Relaxed point defects in Bi7LaSbSc7O24 (R3)

Each is one defect in a periodic cell, named by the atoms that it adds and removes. Nearby atoms may have rearranged, and its site needn't be the most stable one. Unless it was free, the lattice is the bulk crystal's, which may come from another functional.

One Bi vacancy (Bi13La2O48Sb2Sc14, net moment 1 μB), relaxed in r2SCAN:
79
Lattice="0 6.722 9.4707 5.8215 -3.361 9.4707 0 0 -28.4122" pbc="T T T"
O 2.396 -0.08 -22.153
La 0.001 0.002 -21.636
Sc 0.038 3.369 -20.626
O 0.502 1.589 -19.748
Bi 2.834 1.744 -18.99
Sc 0 0.001 -18.388
O 1.783 0.567 -17.419
O 2.519 3.272 -17.397
O 5.259 -1.705 -17.137
Bi 2.852 -1.613 -16.63
Sc 2.939 1.705 -15.897
O 3.26 -0.135 -15.012
O 1.095 2.097 -15.027
O 0.578 4.785 -15.047
Bi 0 0.003 -14.4
Sc 0.033 3.339 -13.541
O 4.697 -1.242 -12.683
O 1.844 3.923 -12.73
O 1.47 -0.473 -12.577
O 5.291 1.571 -12.626
Bi 3.085 1.683 -11.899
Sc 2.896 5.008 -11.155
O 4.032 0.503 -10.286
O 3.156 3.148 -10.342
O 1.121 5.497 -10.279
O 1.224 1.114 -10.198
Bi 0.09 3.395 -9.519
Sc 3.028 1.686 -8.794
O 4.44 -2.098 -7.948
O 2.424 -0.126 -7.896
O 1.571 2.905 -7.924
O 4.669 2.053 -7.671
La 0.003 0.003 -7.524
Bi 5.793 -0.082 -7.16
Sb 5.82 3.361 -6.655
Sc 0.004 3.329 -6.426
O 3.847 3.83 -5.575
O 1.263 4.732 -5.554
O 4.31 -0.468 -5.54
O 0.53 1.59 -5.491
Bi 2.86 1.687 -4.842
Sc 0 0.003 -4.153
Sc 2.871 5.027 -4.07
O 2.47 3.167 -3.257
O 1.816 0.443 -3.156
O 4.55 1.331 -3.211
O 5.501 -1.846 -3.106
Bi 2.825 -1.531 -2.426
Sb 5.821 -3.359 -1.777
Sc 2.886 1.713 -1.684
O 1.145 2.416 -0.869
O 3.371 -0.116 -0.814
O 4.195 3.007 -0.806
O 0.347 5.097 -0.742
Bi 2.897 4.946 -0.048
Sc 2.846 -1.577 0.677
O 5.418 1.535 1.522
O 1.728 3.913 1.546
O 4.721 -1.198 1.571
O 1.71 -0.339 1.802
Bi 2.996 1.7 2.311
Sc 2.879 5.057 3.046
O 4.071 0.607 3.929
O 1.391 1.48 3.896
O 3.465 3.264 3.915
O 1.11 5.471 3.981
Bi 0.028 3.402 4.627
Sc 2.915 1.725 5.4
O 1.505 3.004 6.213
O 4.53 -2.005 6.313
O 4.675 2.33 6.36
Bi 5.736 -0.144 7.047
O 1.516 4.526 8.601
O 4.237 -0.382 8.658
O 4.235 3.87 8.729
Sc 5.764 -0.103 10.149
O 4.5 1.331 11.043
O 4.18 3.029 13.451
Bi 2.933 4.999 14.099
